Relaxed surfaces of Pb3Pd3Bi4 (I4/m)

Miller indices refer to the conventional cell with roughly a = 6.8 Å, c = 45.0 Å. A slab's termination, or an adsorbate's site, needn't be the most stable one. Unless it was free, the lattice is the bulk crystal's, which may come from another functional.

A (112) slab (48 Bi, 36 Pb and 36 Pd atoms), relaxed in r2SCAN+rVV10 with the first 58 atoms held:
120
Lattice="9.5562 0 0 0 23.0578 0 0 0 29.7536" pbc="T T F"
Bi 2.378 4.059 11.476
Bi 7.178 4.057 11.487
Pb 2.414 0.743 11.579
Pb 5.561 17.702 11.904
Pb 8.773 17.692 11.952
Bi 2.391 7.4 12.192
Bi 7.165 7.401 12.187
Pd 0 9.042 12.537
Pd 4.778 9.065 12.542
Pb 4.067 20.595 12.479
Pb 0.711 20.57 12.6
Bi 2.387 10.707 12.887
Bi 7.17 10.706 12.892
Pb 5.561 0.416 13.127
Pb 8.773 0.405 13.175
Pb 2.365 17.364 13.5
Bi 2.4 14.048 13.603
Bi 7.156 14.051 13.592
Bi 0.006 3.565 13.808
Bi 4.772 3.56 13.83
Pd 0 15.671 13.941
Pd 4.778 15.74 13.956
Pd 2.389 5.212 14.168
Pd 7.167 5.212 14.168
Pb 7.229 20.235 14.181
Bi 4.781 6.906 14.524
Bi 9.554 6.905 14.529
Pd 4.778 18.654 14.573
Pb 2.365 0.078 14.722
Pb 7.192 17.039 15.031
Bi 0.003 10.212 15.225
Bi 4.776 10.211 15.229
Pd 4.778 21.521 15.181
Pd 2.389 11.905 15.586
Pd 7.167 11.905 15.586
Pb 2.327 19.94 15.572
Pd 0 1.446 15.812
Pd 4.778 1.377 15.798
Bi 4.784 13.557 15.924
Bi 9.55 13.552 15.946
Bi 2.4 3.066 16.161
Bi 7.156 3.069 16.15
Pb 7.192 22.811 16.254
Pb 0.783 16.712 16.579
Pb 3.995 16.701 16.627
Bi 2.387 6.411 16.861
Bi 7.17 6.409 16.866
Pd 0 8.075 17.216
Pd 4.778 8.052 17.212
Pb 8.845 19.605 17.153
Pb 5.489 19.579 17.275
Bi 2.391 9.716 17.567
Bi 7.165 9.717 17.562
Pb 0.783 22.483 17.801
Pb 3.995 22.473 17.849
Pb 7.143 16.374 18.174
Bi 2.378 13.06 18.267
Bi 7.178 13.058 18.278
Pb 0.744 18.529 7.566
Pb 8.624 21.482 8.061
Pb 7.215 18.177 8.637
Pb 0.836 1.302 8.682
Bi 7.278 14.899 8.99
Bi 2.423 14.962 8.983
Bi 4.767 4.662 9.201
Bi 9.539 4.661 9.162
Pb 2.168 21.212 9.27
Pd 4.944 16.486 9.469
Pd 9.538 16.568 9.488
Pd 2.377 6.196 9.717
Pd 7.16 6.182 9.72
Bi 4.768 7.832 9.764
Bi 0 7.866 9.797
Pb 7.186 1.064 9.866
Pd 9.468 19.563 10.112
Pb 2.508 17.936 10.256
Bi 0.016 11.131 10.472
Bi 4.781 11.137 10.491
Pd 9.5 22.495 10.686
Pb 6.995 20.873 10.803
Pd 2.396 12.813 10.952
Pd 7.185 12.797 10.955
Pd 9.507 2.414 11.149
Pd 4.824 2.499 11.153
Bi 0.033 14.38 11.246
Bi 4.778 14.374 11.244
Bi 4.78 2.629 18.533
Bi 9.528 2.634 18.547
Pd 4.735 14.65 18.598
Pd 0.033 14.719 18.612
Pd 2.383 4.253 18.946
Pd 7.158 4.243 18.965
Pb 2.557 19.266 18.953
Pd 0.042 17.665 19.081
Bi 0.002 5.91 19.173
Bi 4.771 5.916 19.182
Pb 7.07 22.202 19.493
Pd 0.089 20.581 19.635
Bi 0.006 9.464 19.877
Bi 4.786 9.483 19.897
Pb 2.329 16.01 19.942
Pd 2.41 11.016 20.198
Pd 7.176 11.02 20.205
Pd 0.038 0.479 20.317
Pd 4.648 0.535 20.336
Pb 7.377 18.984 20.495
Bi 0.036 12.667 20.703
Bi 4.786 12.682 20.654
Bi 2.317 2.109 20.863
Bi 7.146 2.052 20.884
Pb 8.583 15.83 21.078
Pb 2.362 21.885 21.121
Bi 2.394 5.706 21.593
Bi 7.17 5.686 21.587
Pd 0.005 7.279 21.584
Pd 4.789 7.286 21.601
Pb 0.929 18.655 21.706
Bi 2.392 8.83 22.169
Bi 7.182 8.826 22.154
Pb 8.845 21.579 22.224

A (107) slab (48 Bi, 36 Pb and 36 Pd atoms), relaxed in r2SCAN+rVV10 with the first 40 atoms held:
120
Lattice="6.7573 0 0 -3.3786 32.683 0 0 0 27.3018" pbc="T T F"
Pb 2.226 31.465 11.894
Pb -1.143 26.903 12.168
Pd 3.379 0.671 12.254
Bi 1.686 3.046 12.279
Bi 5.08 3.04 12.285
Pd 3.379 5.423 12.342
Pb 2.226 22.503 12.288
Bi 1.693 7.84 12.428
Bi 5.068 7.843 12.425
Pd 3.379 28.805 12.38
Pd 3.379 10.237 12.493
Bi 1.689 12.621 12.54
Bi 5.071 12.618 12.542
Pd 3.379 15.035 12.628
Bi -1.693 17.43 12.674
Bi 1.701 17.424 12.68
Pb -1.119 30.664 12.658
Pd 3.379 19.836 12.767
Pb 2.148 26.175 12.862
Pb -1.119 21.702 13.052
Pb 1.119 28.995 14.25
Pb -2.148 24.521 14.44
Pd 3.379 30.86 14.535
Bi 1.677 0.59 14.622
Bi 5.072 0.584 14.628
Pb 1.119 20.033 14.644
Pd 0 2.979 14.673
Bi 1.689 5.393 14.762
Bi 5.064 5.395 14.76
Pd 0 7.776 14.809
Bi 1.686 10.173 14.874
Bi 5.068 10.171 14.876
Pd 3.379 21.892 14.922
Pd 0 12.59 14.96
Bi 1.693 14.968 15.023
Bi 5.056 14.973 15.017
Pd 0 17.342 15.048
Pb -2.226 28.194 15.014
Pb 1.143 23.794 15.134
Pb 4.532 19.232 15.408
Pb 5.153 3.532 7.479
Bi 5.189 8.19 7.539
Bi 1.8 8.139 7.56
Pb -1.403 31.965 7.633
Pb 1.877 2.892 7.748
Bi 1.794 12.8 7.698
Bi 5.059 12.812 7.688
Pb 2.302 26.943 7.692
Bi -1.716 17.482 7.828
Bi 1.777 17.483 7.829
Pd 3.573 5.95 7.869
Pd 3.45 10.459 7.922
Bi 1.737 22.111 7.857
Bi -1.747 22.174 7.897
Pd 6.541 0.988 8.12
Pd 3.412 15.139 8.061
Pd 3.401 19.808 8.182
Pb 1.933 31.136 8.173
Pb -1.341 26.32 8.267
Pd 3.288 24.351 8.425
Pb 4.118 1.188 9.54
Pb -2.279 29.297 9.665
Pd 0.038 3.177 9.933
Bi 1.752 5.525 9.906
Pd 0.069 7.941 9.934
Bi 5.206 5.567 10.033
Pd 0.034 12.686 10.041
Pb 1.035 24.893 9.968
Bi 1.714 10.315 10.084
Bi 5.152 10.311 10.107
Bi 1.671 15.068 10.215
Bi 5.135 15.065 10.229
Pd 0.018 17.486 10.203
Pd 0.06 22.193 10.213
Bi -1.628 19.867 10.344
Pb 1.199 28.663 10.297
Bi 1.684 19.843 10.36
Pd 3.416 26.657 10.353
Pb 1.056 0.44 10.496
Pb -2.135 23.988 10.795
Pb 2.135 26.709 16.507
Pb 2.323 17.573 16.805
Pd 3.341 24.039 16.949
Bi -1.684 30.854 16.942
Pb -1.199 22.033 17.005
Bi 1.628 30.829 16.958
Pd 3.361 0.528 17.099
Bi 1.708 2.945 17.086
Bi 5.001 2.948 17.073
Pd -0.06 28.503 17.089
Bi 1.665 7.699 17.217
Bi 4.984 7.703 17.195
Pd 3.345 5.328 17.261
Bi 4.93 12.447 17.269
Pb -1.035 25.803 17.334
Pd 3.31 10.073 17.368
Bi 1.626 12.489 17.396
Pd 3.341 14.836 17.369
Pb 2.279 21.4 17.637
Pb -0.74 16.826 17.762
Pd 3.469 26.346 18.877
Pb 1.341 24.376 19.035
Pb -1.933 19.561 19.129
Pd 3.356 30.888 19.119
Pd -0.033 2.874 19.241
Pd 3.595 17.026 19.181
Pd -0.072 7.555 19.38
Pd -0.195 12.064 19.433
Bi 1.747 28.522 19.405
Bi -1.737 28.586 19.445
Bi 1.602 0.531 19.473
Bi 5.094 0.531 19.474
Bi 1.585 5.214 19.604
Bi 5.077 5.202 19.614
Pb 1.501 15.122 19.554
Pb -2.302 23.753 19.609
Bi 1.579 9.875 19.742
Pb 1.403 18.732 19.668
Bi 4.947 9.824 19.763
Pb 4.983 14.482 19.823
